Relaxed surfaces of MgO2H4Cl2 (C2/m)

Miller indices refer to the conventional cell with roughly a = 7.4 Å, b = 8.6 Å, c = 3.6 Å, beta = 99.0°. A slab's termination, or an adsorbate's site, needn't be the most stable one. Unless it was free, the lattice is the bulk crystal's, which may come from another functional.

A (20-1) slab (8 Cl, 16 H, 4 Mg and 8 O atoms), relaxed in r2SCAN+rVV10:
36
Lattice="6.349 0 0 0.7077 6.3095 0 0 0 22.8562" pbc="T T F"
H 4.072 1.373 7.114
O 5.04 1.463 7.09
H 5.235 2.421 7.115
H 1.818 3.893 7.114
Cl 5.213 4.661 7.142
O 2.016 4.845 7.09
H 2.989 4.933 7.115
Cl 1.794 1.604 7.483
Mg 6.979 6.24 7.5
Cl 6.991 6.251 9.942
Mg 1.793 1.603 10.042
H 5.801 2.996 10.041
H 3.624 5.431 10.041
O 3.108 0.075 10.081
H 4.075 0.162 10.055
O 0.421 3.08 10.081
H 0.616 4.032 10.055
Cl 3.615 3.232 10.229
Cl 1.724 1.541 12.627
H 4.723 0.742 12.802
O 4.917 1.694 12.775
H 5.887 1.778 12.815
Mg 3.546 3.171 12.814
H 1.264 4.611 12.802
O 2.231 4.698 12.775
H 2.423 5.652 12.815
Cl 5.405 4.832 12.914
Cl 3.545 3.17 15.373
Mg 5.417 4.843 15.357
Cl 0.126 0.113 15.714
H 3.521 0.88 15.743
H 6.453 2.353 15.741
H 1.267 3.401 15.743
H 3.057 6.15 15.741
O 6.648 3.31 15.767
O 4.03 6.238 15.767

A (110) slab (6 Cl, 12 H, 3 Mg and 6 O atoms), relaxed in r2SCAN+rVV10:
27
Lattice="3.6265 0 0 0.5109 5.532 0 0 0 29.483" pbc="T T F"
H 3.336 3.862 7.397
O 0.493 3.995 7.943
Cl 1.854 1.155 7.989
H 0.855 3.105 8.123
Mg 3.624 0.034 9.283
H 3.094 2.344 10.585
Cl 2.258 4.379 10.589
O 3.596 1.513 10.659
H 0.505 1.583 11.47
H 3.124 4.907 12.57
Cl 1.359 2.107 13.441
O 3.643 4.973 13.391
H 0.502 4.134 13.483
Mg 3.116 0.942 14.741
H 2.614 3.283 16
Cl 1.756 5.31 16.042
O 3.099 2.444 16.092
H 3.618 2.51 16.913
H 2.1 0.302 18.013
O 2.635 0.372 18.824
Cl 0.858 3.038 18.894
H 3.648 5.073 18.898
Mg 2.607 1.851 20.2
H 2.26 4.312 21.36
Cl 0.751 0.73 21.494
O 2.622 3.422 21.54
H 3.406 3.555 22.086

A (001) slab (8 Cl, 16 H, 4 Mg and 8 O atoms), relaxed in r2SCAN+rVV10:
36
Lattice="5.5555 0 0 -0.8915 5.4835 0 0 0 28.2941" pbc="T T F"
Cl 1.356 1.595 7.226
H 3.255 1.316 8.125
H 0.777 3.424 8.125
O 4.052 1.318 8.703
O 0.651 4.211 8.703
Mg 0.206 0.242 8.8
H 3.954 2.104 9.269
H 1.443 4.24 9.269
Cl 3.457 4.065 10.244
Cl 1.025 1.205 10.85
H 2.948 0.941 11.77
H 0.455 3.061 11.77
Mg 4.343 5.106 12.341
O 3.727 0.944 12.355
O 0.333 3.83 12.355
H 3.623 1.709 12.948
H 1.105 3.85 12.948
Cl 3.048 3.583 13.916
Cl 0.616 0.724 14.378
H 2.558 0.457 15.346
H 0.041 2.599 15.346
O 3.33 0.477 15.939
O -0.063 3.364 15.939
Mg 3.985 4.685 15.953
H 3.208 1.247 16.524
H 0.716 3.367 16.524
Cl 2.638 3.102 17.444
Cl 0.206 0.242 18.05
H 2.221 0.067 19.026
H -0.29 2.203 19.026
Mg 3.458 4.066 19.494
O 3.013 0.097 19.591
O -0.388 2.989 19.591
H 2.887 0.883 20.169
H 0.409 2.991 20.169
Cl 2.307 2.713 21.068

A (111) slab (10 Cl, 20 H, 5 Mg and 10 O atoms), relaxed in r2SCAN+rVV10:
45
Lattice="5.5555 0 0 0.558 6.8855 0 0 0 28.9213" pbc="T T F"
H 1.228 2.115 7.982
O 1.51 1.192 8.071
Cl 1.848 4.811 8.16
H 2.421 1.252 8.419
H 3.844 5.383 8.818
Mg 0.724 6.781 8.935
Cl 4.369 2.006 9.226
O 4.578 5.759 9.346
H 1.366 3.753 10.009
H 4.441 5.42 10.251
O 1.266 3.302 10.873
Cl 0.988 0.05 11.178
H 2.023 3.59 11.413
Mg 5.24 2.238 11.557
H 2.926 0.826 11.789
Cl 3.995 4.374 12.124
O 3.699 1.152 12.282
H 1.024 5.881 12.971
H 3.62 0.797 13.184
Cl 0.601 2.283 13.883
O 0.908 5.5 13.86
H 1.679 5.786 14.383
H 2.543 3.039 14.538
Mg 4.889 4.412 14.461
Cl 3.62 6.542 15.038
O 3.313 3.324 15.062
H 5.599 1.142 15.737
H 3.197 2.944 15.951
O 5.521 0.787 16.64
Cl 5.782 4.451 16.798
H 0.738 1.114 17.133
Mg 4.537 6.586 17.364
H 2.199 5.235 17.509
Cl 2.676 1.889 17.743
O 2.956 5.523 18.048
H 5.336 3.404 18.671
H 2.856 5.072 18.912
O 5.199 3.066 19.575
Cl 5.408 6.819 19.696
Mg 3.498 2.044 19.986
H 0.378 3.442 20.103
H 1.242 0.687 20.503
O 2.153 0.747 20.85
Cl 2.373 4.014 20.762
H 2.993 6.71 20.94
